Relaxed structures from a DFT study of Zr on Ni's site at the antiphase boundary on (112) in NiAl (Pm-3m)

They can include metastable forms and reference structures, such as a clean host or a free molecule. Learned potentials proposed many of the starting structures, and made any amorphous part.

A guest at one site (Al84Ni83Zr), relaxed in r2SCAN:
168
Lattice="8.1003 0 0 0 9.9208 0 -2.0251 -2.4997 24.6949" pbc="T T T"
Al 2.031 0.82 0.502
Al 6.08 0.818 0.503
Ni 2.03 3.303 0.506
Ni 6.081 3.299 0.503
Al 2.032 5.781 0.501
Al 6.078 5.779 0.502
Ni 2.03 8.259 0.505
Ni 6.08 8.257 0.505
Ni 0.005 1.639 1.665
Ni 4.056 1.626 1.671
Al 0.005 4.116 1.664
Al 4.056 4.109 1.67
Ni 0.005 6.596 1.658
Ni 4.055 6.592 1.669
Al 0.006 9.077 1.662
Al 4.055 9.07 1.671
Ni 2.028 -0.032 2.831
Ni 6.083 -0.032 2.831
Al 2.032 2.449 2.828
Al 6.079 2.448 2.828
Ni 2.033 4.933 2.826
Ni 6.078 4.932 2.826
Al 2.032 7.41 2.829
Al 6.079 7.409 2.83
Al 0.005 0.789 3.989
Al 4.056 0.776 3.998
Ni 4.056 3.25 3.998
Ni 0.005 3.267 3.982
Al 4.056 5.739 4.001
Al 0.005 5.755 3.977
Ni 0.005 8.236 3.982
Ni 4.055 8.213 4.004
Al 2.035 4.087 5.147
Al 6.077 4.086 5.149
Ni 2.028 1.603 5.154
Ni 6.084 1.601 5.155
Ni 2.029 6.564 5.159
Ni 6.081 6.564 5.162
Al 2.03 9.042 5.157
Al 6.08 9.042 5.158
Ni 4.054 -0.078 6.327
Ni 0.005 -0.033 6.322
Al 0.006 2.426 6.312
Al 4.056 2.403 6.329
Ni 0.006 4.922 6.277
Ni 4.056 4.889 6.339
Al 0.005 7.393 6.311
Al 4.055 7.363 6.345
Al 2.026 0.747 7.479
Al 6.083 0.745 7.479
Ni 2.043 3.245 7.455
Ni 6.071 3.244 7.457
Al 2.039 5.725 7.496
Al 6.072 5.723 7.497
Ni 2.024 8.191 7.472
Ni 6.084 8.189 7.473
Al 0.007 4.1 8.538
Ni 0.006 6.575 8.646
Al 0.005 9.019 8.646
Ni 4.054 1.508 8.672
Ni 0.006 1.605 8.689
Al 4.056 4.035 8.679
Ni 4.055 6.491 8.746
Al 4.053 8.965 8.666
Al 2.135 2.393 9.744
Al 5.976 2.385 9.743
Ni 2.02 -0.075 9.785
Ni 6.083 -0.086 9.778
Ni 1.976 4.894 9.82
Ni 6.136 4.889 9.821
Al 2.038 7.435 9.818
Al 6.073 7.43 9.816
Al 4.056 0.534 10.959
Al -0.004 0.603 10.956
Al 4.057 5.522 10.988
Al 0.007 5.932 10.964
Ni 4.058 3.039 11.127
Ni 4.057 7.985 11.105
Ni 0.006 8.209 11.073
Zr 0.003 3.321 11.205
Ni 2.079 -0.679 12.31
Ni 6.032 -0.675 12.31
Al 2.117 1.769 12.425
Al 5.993 1.772 12.427
Ni 2.108 4.33 12.35
Ni 6.004 4.332 12.355
Al 2.088 6.799 12.432
Al 6.026 6.8 12.433
Al 0.006 0.011 13.538
Ni 0.006 7.496 13.536
Al 4.055 0.039 13.591
Ni 0.006 2.506 13.63
Al 0.006 5.026 13.589
Al 4.055 5.013 13.64
Ni 4.056 7.531 13.63
Ni 4.055 2.564 13.653
Ni 2.02 0.892 14.707
Ni 6.09 0.892 14.707
Al 2.019 3.396 14.719
Al 6.092 3.397 14.72
Ni 2.037 5.883 14.706
Ni 6.074 5.884 14.705
Al 2.02 8.357 14.713
Al 6.092 8.358 14.713
Ni 0.006 -0.758 15.885
Ni 4.055 -0.777 15.91
Al 0.006 1.703 15.919
Al 4.055 1.699 15.898
Ni 0.005 4.189 15.922
Ni 4.055 4.17 15.93
Al 0.005 6.678 15.872
Al 4.056 6.67 15.907
Ni 2.028 7.49 17.047
Ni 6.082 7.491 17.047
Al 2.029 0.049 17.054
Al 6.082 0.049 17.054
Ni 2.032 2.529 17.059
Ni 6.079 2.529 17.058
Al 2.026 5.014 17.051
Al 6.084 5.015 17.05
Al 0.005 -1.615 18.213
Al 4.055 -1.622 18.222
Ni 0.005 0.862 18.226
Ni 4.055 0.861 18.217
Al 0.005 3.345 18.229
Al 4.056 3.337 18.233
Ni 0.005 5.828 18.215
Ni 4.055 5.809 18.22
Ni 2.03 -0.8 19.384
Ni 6.08 -0.8 19.382
Al 2.03 1.68 19.386
Al 6.081 1.681 19.385
Ni 2.033 4.166 19.387
Ni 6.079 4.167 19.386
Al 2.031 6.642 19.379
Al 6.08 6.642 19.378
Al 0.005 0.017 20.548
Al 4.055 0.016 20.547
Ni 0.005 2.5 20.546
Ni 4.056 2.495 20.55
Al 0.006 4.979 20.546
Al 4.055 4.977 20.55
Ni 0.005 7.454 20.538
Ni 4.056 7.457 20.544
Al 2.029 -1.648 21.71
Al 6.081 -1.647 21.709
Ni 2.031 0.83 21.713
Ni 6.079 0.833 21.712
Al 2.029 3.313 21.711
Al 6.081 3.314 21.709
Ni 2.031 5.795 21.71
Ni 6.079 5.797 21.706
Ni 0.005 -0.832 22.869
Ni 4.056 -0.832 22.873
Al 0.005 1.648 22.872
Al 4.055 1.647 22.874
Ni 0.005 4.129 22.87
Ni 4.055 4.127 22.871
Al 0.005 6.61 22.871
Al 4.055 6.609 22.873
Al 2.029 -0.019 24.039
Al 6.082 -0.016 24.035
Ni 2.03 2.46 24.037
Ni 6.08 2.465 24.037
Al 2.03 4.943 24.036
Al 6.081 4.947 24.031
Ni 2.03 7.423 24.038
Ni 6.081 7.426 24.035

A guest at one site (Al84Ni83Zr), relaxed in r2SCAN:
168
Lattice="8.1003 0 0 0 9.9208 0 -2.0251 -2.4997 24.6949" pbc="T T T"
Al 2.024 0.823 0.502
Al 6.075 0.822 0.504
Ni 2.025 3.303 0.503
Ni 6.074 3.302 0.503
Al 2.025 5.784 0.497
Al 6.074 5.782 0.503
Ni 2.025 8.264 0.499
Ni 6.075 8.262 0.503
Ni 0 1.639 1.662
Ni 4.05 1.638 1.661
Al -0.002 4.116 1.666
Al 4.051 4.117 1.665
Ni 0 6.594 1.66
Ni 4.048 6.595 1.663
Al -0.002 9.077 1.661
Al 4.051 9.078 1.66
Ni 2.025 -0.031 2.822
Ni 6.075 -0.033 2.831
Al 6.075 2.449 2.829
Al 2.025 2.451 2.826
Ni 2.024 4.934 2.824
Ni 6.074 4.929 2.837
Al 2.024 7.409 2.819
Al 6.075 7.407 2.825
Al 0 0.787 3.986
Al 4.049 0.788 3.984
Ni 0.002 3.26 3.991
Ni 4.048 3.261 3.99
Al -0.003 5.741 3.99
Al 4.05 5.742 3.99
Ni 0.003 8.217 3.976
Ni 4.044 8.219 3.975
Al 2.024 4.086 5.145
Al 2.023 9.047 5.14
Al 6.075 9.039 5.143
Ni 2.025 1.612 5.16
Ni 6.075 1.598 5.161
Al 6.075 4.074 5.16
Ni 2.023 6.577 5.154
Ni 6.073 6.564 5.16
Ni 0.001 -0.061 6.293
Ni 4.047 -0.06 6.287
Al -0.005 2.414 6.339
Al 4.054 2.415 6.338
Ni 0.001 4.882 6.308
Ni 4.047 4.885 6.308
Al 0.001 7.365 6.31
Al 4.043 7.366 6.308
Ni 6.07 8.176 7.449
Al 2.025 0.788 7.452
Al 6.073 0.767 7.47
Ni 6.075 3.216 7.508
Ni 2.026 3.264 7.467
Al 2.023 5.716 7.457
Al 6.074 5.701 7.47
Ni 2.019 8.229 7.479
Al -0.056 8.96 8.598
Al 4.092 8.962 8.592
Ni 0.012 1.559 8.749
Ni 4.035 1.562 8.749
Al -0.011 4.042 8.671
Al 4.062 4.045 8.67
Ni -0.022 6.495 8.664
Ni 4.069 6.499 8.662
Ni 6.06 -0.159 9.663
Al 2.022 7.248 9.723
Al 6.074 2.502 9.841
Al 2.031 2.647 9.83
Ni 2.026 4.939 9.767
Ni 6.074 4.93 9.768
Al 6.074 7.381 9.809
Zr 2.02 -0.047 10.149
Al -0.014 5.595 10.97
Al 4.065 5.605 10.97
Al -0.374 0.692 11.069
Al 4.407 0.709 11.082
Ni 0.004 3.087 11.125
Ni 4.057 3.11 11.131
Ni 0.032 8.126 11.067
Ni 4.018 8.133 11.062
Ni 6.072 -0.604 12.349
Ni 2.023 4.364 12.281
Ni 6.084 4.405 12.272
Al 2.026 1.847 12.405
Al 2.024 6.843 12.369
Al 6.079 6.846 12.417
Al 6.079 1.998 12.545
Ni 2.033 -0.671 12.559
Al -0.006 0.063 13.617
Al 4.06 0.06 13.626
Ni 0.019 2.571 13.644
Ni 4.036 2.564 13.644
Al 0 5.006 13.564
Al 4.054 4.999 13.559
Ni 0.015 7.539 13.58
Ni 4.038 7.531 13.575
Ni 2.026 0.932 14.726
Ni 6.078 0.927 14.738
Al 2.027 3.421 14.706
Al 6.077 3.438 14.749
Ni 2.028 5.885 14.654
Ni 6.075 5.891 14.679
Al 6.076 8.367 14.721
Al 2.027 8.342 14.798
Ni 4.06 -0.752 15.93
Ni -0.007 -0.75 15.925
Al 0.003 1.736 15.91
Al 4.05 1.734 15.912
Ni 0.005 4.216 15.9
Ni 4.049 4.214 15.899
Al 0.003 6.692 15.876
Al 4.05 6.69 15.876
Al 2.027 5.032 17.037
Al 6.076 5.034 17.044
Al 2.026 0.067 17.069
Al 6.076 0.066 17.069
Ni 2.027 2.547 17.055
Ni 6.076 2.542 17.075
Ni 2.026 7.496 17.079
Ni 6.075 7.504 17.052
Al 0 -1.604 18.229
Al 4.051 -1.605 18.231
Ni -0.001 0.879 18.227
Ni 4.053 0.879 18.228
Al 0.002 3.362 18.221
Al 4.05 3.362 18.222
Ni 0.002 5.835 18.203
Ni 4.049 5.835 18.204
Ni 2.025 -0.777 19.398
Ni 6.076 -0.781 19.396
Al 2.025 1.697 19.385
Al 6.076 1.697 19.391
Ni 2.025 4.176 19.381
Ni 6.076 4.183 19.381
Al 2.026 6.654 19.388
Al 6.076 6.657 19.379
Ni 0.001 2.513 20.543
Ni 4.05 2.512 20.544
Al 0.001 4.993 20.543
Al 4.05 4.992 20.543
Ni -0.001 7.469 20.548
Al 0 0.031 20.552
Al 4.05 0.03 20.553
Ni 4.052 7.468 20.55
Al 2.025 -1.636 21.712
Al 6.076 -1.636 21.712
Ni 2.025 0.844 21.713
Ni 6.075 0.847 21.714
Al 2.025 3.326 21.707
Al 6.076 3.327 21.707
Ni 2.025 5.807 21.71
Ni 6.075 5.806 21.707
Ni 0 -0.822 22.876
Ni 4.05 -0.824 22.874
Al 0 1.66 22.872
Al 4.05 1.658 22.873
Ni 0.001 4.139 22.868
Ni 4.05 4.139 22.868
Al 0 6.618 22.872
Al 4.05 6.617 22.874
Al 2.026 -0.008 24.035
Al 6.074 -0.009 24.035
Ni 2.026 2.469 24.032
Ni 6.075 2.47 24.033
Al 2.025 4.951 24.033
Al 6.075 4.951 24.032
Ni 2.024 7.434 24.034
Ni 6.076 7.433 24.033

A guest at one site (Al84Ni83Zr), relaxed in r2SCAN:
168
Lattice="8.1003 0 0 0 9.9208 0 -2.0251 -2.4997 24.6949" pbc="T T T"
Al 2.022 0.844 0.49
Al 6.071 0.844 0.489
Ni 2.023 3.327 0.484
Ni 6.068 3.329 0.483
Al 2.024 5.807 0.487
Al 6.068 5.807 0.486
Ni 2.018 8.284 0.492
Ni 6.075 8.285 0.491
Al -0.004 4.165 1.636
Ni -0.003 6.642 1.641
Ni -0.003 1.681 1.653
Ni 4.046 1.68 1.655
Al 4.047 4.162 1.653
Ni 4.046 6.645 1.672
Al -0.004 9.118 1.655
Al 4.047 9.119 1.655
Ni 2.011 0.032 2.821
Ni 6.082 0.031 2.822
Al 2.023 2.516 2.81
Al 6.07 2.515 2.809
Ni 2.018 4.994 2.817
Ni 6.075 4.994 2.817
Al 2.018 7.473 2.822
Al 6.075 7.472 2.822
Ni -0.004 3.356 3.945
Al -0.004 0.866 3.989
Al 4.046 0.862 3.964
Ni 4.046 3.342 3.981
Al -0.004 5.837 3.972
Al 4.046 5.822 3.994
Ni -0.004 8.322 4.007
Ni 4.047 8.292 3.987
Ni 2.034 1.702 5.129
Ni 6.059 1.701 5.13
Al 2.007 9.13 5.148
Al 6.086 9.128 5.148
Al 2.029 4.188 5.155
Al 6.064 4.186 5.156
Ni 2.013 6.661 5.154
Ni 6.08 6.66 5.155
Ni 4.047 0 6.231
Al -0.004 2.594 6.212
Al 4.047 2.548 6.33
Ni 4.046 5.002 6.332
Ni -0.004 5.064 6.281
Al 4.046 7.481 6.339
Ni -0.004 0.093 6.394
Al -0.003 7.505 6.351
Al 2.18 0.86 7.414
Al 5.914 0.86 7.415
Ni 2.009 3.355 7.538
Ni 6.084 3.355 7.54
Al 2.03 5.886 7.485
Al 6.063 5.886 7.485
Ni 2.032 8.34 7.505
Ni 6.062 8.339 7.505
Al -0.003 4.355 8.617
Al 4.047 -0.752 8.693
Al 4.046 4.267 8.655
Ni 4.046 6.725 8.745
Al -0.003 8.978 8.734
Zr -0.002 1.712 8.828
Ni 4.045 1.793 8.789
Ni -0.004 6.67 8.788
Ni 2.032 0.234 9.794
Ni 6.062 0.23 9.791
Ni 2.028 5.242 9.791
Ni 6.063 5.238 9.79
Al 2.044 7.672 9.886
Al 6.049 7.669 9.887
Al 2.186 2.863 10.007
Al 5.907 2.859 10.006
Al 4.048 0.706 11.019
Al -0.005 5.422 11.031
Al 4.046 5.644 11.005
Ni 4.047 8.158 11.139
Al -0.003 0.308 11.157
Ni -0.004 2.918 11.156
Ni -0.003 7.817 11.192
Ni 4.047 3.136 11.367
Ni 1.964 4.253 12.243
Ni 6.129 4.252 12.241
Ni 1.974 -0.742 12.273
Ni 6.12 -0.742 12.271
Al 1.973 1.732 12.396
Al 6.121 1.732 12.397
Al 1.982 6.696 12.381
Al 6.109 6.695 12.382
Al 4.047 -0.166 13.519
Al 4.047 4.79 13.514
Ni 4.045 7.302 13.528
Ni 4.047 2.312 13.624
Ni -0.003 2.412 13.641
Al -0.005 4.862 13.588
Ni -0.005 7.406 13.621
Al -0.004 -0.093 13.66
Ni 2.038 5.735 14.65
Ni 2.043 0.775 14.673
Ni 6.049 0.774 14.673
Al 2.027 3.27 14.684
Al 6.066 3.27 14.685
Ni 6.053 5.737 14.653
Al 2.035 8.223 14.687
Al 6.057 8.223 14.687
Al 4.045 6.549 15.844
Ni -0.004 -0.914 15.904
Ni 4.046 -0.89 15.861
Al -0.004 1.584 15.889
Al 4.046 1.583 15.889
Ni -0.004 4.06 15.887
Ni 4.046 4.064 15.863
Al -0.004 6.541 15.868
Al 2.024 -0.056 17.029
Al 6.068 -0.056 17.029
Ni 2.025 2.425 17.031
Ni 6.067 2.425 17.032
Al 2.025 4.908 17.016
Al 6.068 4.907 17.015
Ni 2.027 7.378 17.022
Ni 6.065 7.376 17.021
Al -0.004 -1.711 18.206
Al 4.046 -1.696 18.191
Ni -0.005 0.769 18.197
Ni 4.047 0.784 18.203
Al -0.004 3.253 18.202
Al 4.046 3.267 18.196
Ni -0.005 5.724 18.187
Ni 4.046 5.748 18.18
Ni 2.023 -0.858 19.371
Ni 6.069 -0.859 19.37
Al 2.02 1.619 19.36
Al 6.072 1.619 19.361
Ni 2.021 4.105 19.362
Ni 6.071 4.106 19.361
Al 2.021 6.579 19.356
Al 6.071 6.579 19.355
Al -0.005 -0.03 20.527
Al 4.047 -0.025 20.527
Ni -0.004 2.45 20.528
Ni 4.046 2.46 20.52
Al -0.003 4.932 20.524
Al 4.045 4.938 20.52
Ni -0.004 7.41 20.527
Ni 4.046 7.417 20.52
Al 2.021 -1.677 21.693
Al 6.072 -1.676 21.692
Ni 2.019 0.802 21.688
Ni 6.072 0.807 21.697
Al 2.021 3.286 21.687
Al 6.071 3.287 21.686
Ni 2.02 5.767 21.689
Ni 6.072 5.767 21.687
Ni 4.046 4.116 22.846
Ni -0.005 -0.844 22.855
Ni 4.048 -0.843 22.85
Al -0.001 1.637 22.854
Al 4.043 1.639 22.851
Ni -0.003 4.114 22.85
Al -0.003 6.596 22.857
Al 4.045 6.598 22.854
Al 2.022 -0.011 24.018
Al 6.071 -0.011 24.02
Ni 2.021 2.47 24.014
Ni 6.072 2.468 24.009
Al 2.022 4.95 24.022
Al 6.071 4.952 24.013
Ni 2.021 7.43 24.022
Ni 6.072 7.432 24.02

A guest at one site (Al84Ni83Zr), relaxed in r2SCAN:
168
Lattice="8.1003 0 0 0 9.9208 0 -2.0251 -2.4997 24.6949" pbc="T T T"
Al 2.025 0.679 0.494
Al 6.076 0.83 0.504
Zr 2.028 3.331 0.492
Ni 6.076 3.334 0.519
Al 6.077 5.828 0.511
Al 2.028 5.982 0.526
Ni 2.026 8.291 0.513
Ni 6.076 8.289 0.513
Ni 0.022 1.724 1.673
Ni 4.031 1.725 1.674
Ni -0.011 6.681 1.709
Ni 4.066 6.683 1.709
Al -0.01 9.137 1.69
Al 4.063 9.137 1.69
Al -0.142 4.241 1.794
Al 4.196 4.244 1.795
Ni 6.077 0.083 2.845
Ni 2.027 0.041 2.876
Al 6.077 2.529 2.887
Ni 2.027 4.985 2.851
Ni 6.078 5.077 2.947
Al 2.027 7.498 2.881
Al 6.077 7.522 2.875
Al 2.026 2.479 3.05
Ni 0.005 8.335 4.039
Ni 4.049 8.336 4.038
Al -0.008 0.88 4.053
Al 4.06 0.881 4.053
Ni -0.012 3.368 4.081
Ni 4.065 3.368 4.08
Al 0.013 5.864 4.07
Al 4.041 5.865 4.069
Ni 6.077 1.725 5.223
Al 2.027 4.199 5.236
Al 6.077 4.208 5.236
Ni 2.027 6.665 5.21
Ni 6.077 6.693 5.216
Al 2.026 9.152 5.215
Al 6.077 9.169 5.205
Ni 2.026 1.695 5.282
Ni 0.005 0.069 6.393
Ni 4.047 0.069 6.393
Al -0.002 2.54 6.407
Al 4.055 2.54 6.407
Ni 0.007 5.033 6.4
Ni 4.046 5.034 6.399
Al 0.002 7.507 6.387
Al 4.051 7.508 6.388
Ni 2.026 3.374 7.55
Ni 6.077 3.385 7.538
Al 6.076 5.863 7.548
Ni 2.026 8.331 7.54
Ni 6.077 8.344 7.522
Al 2.026 0.885 7.576
Al 6.076 0.897 7.55
Al 2.026 5.855 7.554
Al 0 -0.8 8.725
Al 4.052 -0.8 8.725
Al 0 4.161 8.728
Al 4.052 4.161 8.728
Ni -0.001 1.692 8.765
Ni 4.053 1.691 8.765
Ni 0.005 6.655 8.75
Ni 4.047 6.655 8.752
Ni 2.026 0.094 9.849
Ni 6.076 0.099 9.831
Ni 2.026 5.054 9.833
Ni 6.076 5.061 9.826
Al 2.026 2.607 9.865
Al 6.075 2.612 9.86
Al 2.026 7.566 9.861
Al 6.076 7.57 9.852
Al -0.004 0.696 11.005
Al 4.055 0.698 11.008
Al 0 5.661 10.999
Al 4.052 5.66 11.001
Ni 0.001 3.163 11.125
Ni 4.051 3.164 11.127
Ni -0.001 8.128 11.119
Ni 4.052 8.126 11.121
Ni 2.025 -0.656 12.272
Ni 6.076 -0.646 12.265
Ni 2.025 4.309 12.263
Ni 6.076 4.317 12.256
Al 2.024 1.812 12.381
Al 6.078 1.821 12.382
Al 2.026 6.774 12.382
Al 6.076 6.781 12.379
Al 0.001 -0.094 13.527
Al 4.05 -0.098 13.529
Al 0 4.868 13.519
Al 4.052 4.863 13.523
Ni 0.001 2.417 13.557
Ni 4.05 2.409 13.553
Ni 0.001 7.379 13.551
Ni 4.05 7.374 13.555
Ni 2.025 0.821 14.63
Ni 6.076 0.822 14.627
Ni 2.026 5.779 14.629
Ni 6.076 5.782 14.628
Al 2.028 3.313 14.653
Al 6.073 3.315 14.653
Al 2.026 8.271 14.661
Al 6.076 8.273 14.659
Ni 0.001 -0.864 15.847
Al 0 1.616 15.828
Al 4.051 1.612 15.83
Ni 0.001 4.095 15.834
Ni 4.051 4.09 15.845
Al 0.001 6.578 15.828
Al 4.051 6.573 15.837
Ni 4.051 -0.871 15.851
Al 2.027 -0.033 16.985
Al 6.075 -0.032 16.985
Ni 2.029 2.442 16.979
Ni 6.072 2.443 16.979
Al 2.028 4.93 16.987
Al 6.074 4.93 16.986
Ni 2.023 7.399 16.992
Ni 6.08 7.4 16.991
Ni 0.001 0.793 18.145
Al 0.001 3.28 18.136
Al 0.001 -1.691 18.16
Al 4.051 -1.697 18.165
Ni 4.051 0.785 18.157
Al 4.051 3.27 18.165
Ni 4.05 5.746 18.174
Ni 0.001 5.757 18.153
Ni 2.02 -0.86 19.321
Ni 6.083 -0.861 19.321
Al 2.03 1.622 19.311
Al 6.072 1.622 19.311
Ni 2.021 4.105 19.326
Ni 6.081 4.105 19.326
Al 2.025 6.576 19.33
Al 6.077 6.576 19.329
Ni 0.001 2.475 20.422
Al 0.001 -0.034 20.472
Al 4.051 -0.042 20.472
Ni 4.051 2.439 20.491
Al 0.001 4.936 20.495
Al 4.051 4.918 20.505
Ni 0.001 7.421 20.504
Ni 4.051 7.393 20.494
Al 2.014 -1.707 21.644
Al 6.088 -1.708 21.645
Ni 2.041 0.786 21.633
Ni 6.062 0.786 21.634
Al 2.037 3.28 21.66
Al 6.066 3.279 21.66
Ni 2.022 5.742 21.672
Ni 6.08 5.741 21.671
Al 0.002 1.687 22.641
Ni 4.052 -0.927 22.754
Al 4.051 1.628 22.827
Ni 0.001 4.114 22.838
Al 0.001 6.579 22.834
Al 4.051 6.554 22.838
Ni 0.002 -0.823 22.859
Ni 4.051 4.074 22.864
Al 2.184 -0.088 23.92
Al 5.92 -0.091 23.921
Ni 2.005 2.43 24.038
Ni 6.099 2.43 24.037
Al 2.038 4.941 24.022
Al 6.065 4.94 24.022
Ni 2.039 7.396 24.004
Ni 6.062 7.393 24.003

A guest at one site (Al84Ni83Zr), relaxed in r2SCAN:
168
Lattice="8.1003 0 0 0 9.9208 0 -2.0251 -2.4997 24.6949" pbc="T T T"
Al 2.01 0.853 0.522
Al 6.084 0.854 0.522
Ni 2.043 3.364 0.512
Ni 6.05 3.365 0.512
Ni 2.008 8.32 0.546
Ni 6.088 8.323 0.546
Al 1.873 5.881 0.625
Al 6.222 5.884 0.624
Ni -0.002 1.718 1.677
Ni 4.048 1.679 1.704
Al -0.003 4.166 1.719
Ni 4.048 6.618 1.683
Al 4.048 9.135 1.714
Al -0.003 9.16 1.709
Ni -0.002 6.716 1.782
Al 4.046 4.112 1.895
Ni 2.026 0.054 2.877
Ni 6.069 0.055 2.877
Al 2.013 2.515 2.885
Al 6.082 2.516 2.885
Ni 2.007 5.008 2.916
Ni 6.087 5.009 2.914
Al 2.034 7.5 2.901
Al 6.061 7.501 2.9
Al -0.003 0.877 4.043
Ni -0.003 3.352 4.049
Ni -0.003 8.319 4.047
Ni 4.047 8.291 4.037
Al 4.047 0.86 4.052
Ni 4.048 3.317 4.117
Al -0.003 5.837 4.075
Al 4.047 5.829 4.075
Ni 2.027 1.7 5.225
Ni 6.068 1.7 5.225
Al 2.018 4.179 5.23
Al 6.077 4.179 5.23
Ni 2.028 6.664 5.23
Ni 6.066 6.666 5.229
Al 2.024 9.145 5.211
Al 6.071 9.146 5.211
Ni 4.047 0.041 6.395
Ni -0.002 0.052 6.372
Al -0.003 2.522 6.39
Al 4.047 2.511 6.419
Ni -0.003 5.013 6.392
Ni 4.047 5.005 6.405
Al -0.003 7.488 6.39
Al 4.047 7.482 6.395
Ni 2.019 3.356 7.544
Ni 6.076 3.356 7.545
Ni 2.025 8.32 7.531
Ni 6.07 8.32 7.533
Al 2.019 0.872 7.551
Al 6.075 0.873 7.55
Al 2.021 5.835 7.553
Al 6.074 5.836 7.553
Al -0.003 -0.818 8.716
Al 4.047 -0.823 8.725
Al -0.003 4.141 8.724
Al 4.048 4.136 8.73
Ni -0.003 6.634 8.748
Ni -0.003 1.673 8.753
Ni 4.047 1.668 8.761
Ni 4.047 6.627 8.752
Ni 2.021 0.073 9.832
Ni 6.073 0.075 9.831
Ni 2.022 5.032 9.831
Ni 6.072 5.036 9.832
Al 2.019 2.583 9.859
Al 6.075 2.586 9.863
Al 2.021 7.544 9.851
Al 6.074 7.547 9.856
Al -0.003 0.678 11
Al 4.047 0.672 11.004
Al -0.003 5.641 10.997
Al 4.046 5.636 11
Ni 0 3.147 11.121
Ni 4.045 3.14 11.115
Ni 0 8.106 11.115
Ni 4.045 8.1 11.112
Ni 2.024 -0.673 12.266
Ni 6.07 -0.678 12.263
Ni 2.024 4.288 12.263
Ni 6.07 4.281 12.257
Al 2.023 1.792 12.378
Al 6.072 1.787 12.381
Al 6.072 6.75 12.378
Al 2.022 6.756 12.374
Al -0.005 -0.119 13.522
Al 4.049 -0.116 13.527
Ni -0.002 2.392 13.546
Ni 4.048 2.395 13.547
Al -0.006 4.842 13.516
Al 4.05 4.845 13.519
Ni -0.004 7.353 13.547
Ni 4.048 7.355 13.546
Ni 2.022 0.801 14.626
Ni 6.073 0.794 14.63
Al 2.022 3.292 14.648
Ni 2.022 5.76 14.617
Ni 6.073 5.755 14.625
Al 6.073 3.287 14.654
Al 6.072 8.246 14.662
Al 2.022 8.251 14.653
Ni 0 -0.892 15.845
Ni 4.045 -0.892 15.847
Al -0.004 1.592 15.825
Al 4.049 1.592 15.825
Ni -0.007 4.072 15.833
Ni 4.05 4.072 15.834
Al -0.006 6.555 15.828
Al 4.05 6.556 15.827
Al 2.022 -0.054 16.983
Al 6.072 -0.06 16.988
Ni 2.022 2.423 16.973
Ni 6.072 2.414 16.986
Al 2.022 4.917 16.959
Al 6.072 4.906 16.988
Ni 2.022 7.387 16.983
Ni 6.072 7.376 17.006
Ni 0.003 0.762 18.149
Ni 4.041 0.764 18.148
Al -0.007 3.249 18.148
Al 4.051 3.249 18.148
Al -0.002 -1.718 18.167
Al 4.046 -1.717 18.167
Ni 0.002 5.728 18.153
Ni 4.043 5.728 18.153
Ni 2.022 -0.863 19.341
Ni 6.072 -0.89 19.331
Al 2.022 1.599 19.303
Al 6.072 1.591 19.303
Ni 2.022 4.111 19.261
Ni 6.072 4.076 19.329
Al 2.022 6.568 19.326
Al 6.072 6.551 19.335
Al 0.008 -0.073 20.478
Al 4.035 -0.072 20.477
Ni -0.018 2.419 20.464
Ni 4.063 2.42 20.463
Al -0.013 4.912 20.493
Al 4.057 4.913 20.493
Ni 0.001 7.373 20.501
Ni 4.043 7.374 20.502
Al 2.023 3.316 21.482
Ni 6.071 0.712 21.597
Al 2.022 -1.707 21.664
Al 6.072 -1.731 21.669
Ni 2.022 0.811 21.695
Al 6.072 3.262 21.659
Ni 2.022 5.749 21.674
Ni 6.072 5.71 21.701
Ni -0.018 -0.895 22.832
Ni 4.061 -0.892 22.832
Al -0.153 1.544 22.754
Al 4.196 1.547 22.753
Ni 0.02 4.063 22.866
Ni 4.026 4.065 22.866
Al -0.015 6.574 22.856
Al 4.059 6.575 22.856
Al 2.02 -0.186 24.017
Al 6.072 -0.035 24.033
Zr 2.022 2.464 24.036
Ni 6.072 2.464 24.036
Al 6.073 4.963 24.039
Ni 2.022 7.425 24.036
Ni 6.072 7.425 24.037
Al 2.024 5.115 24.056
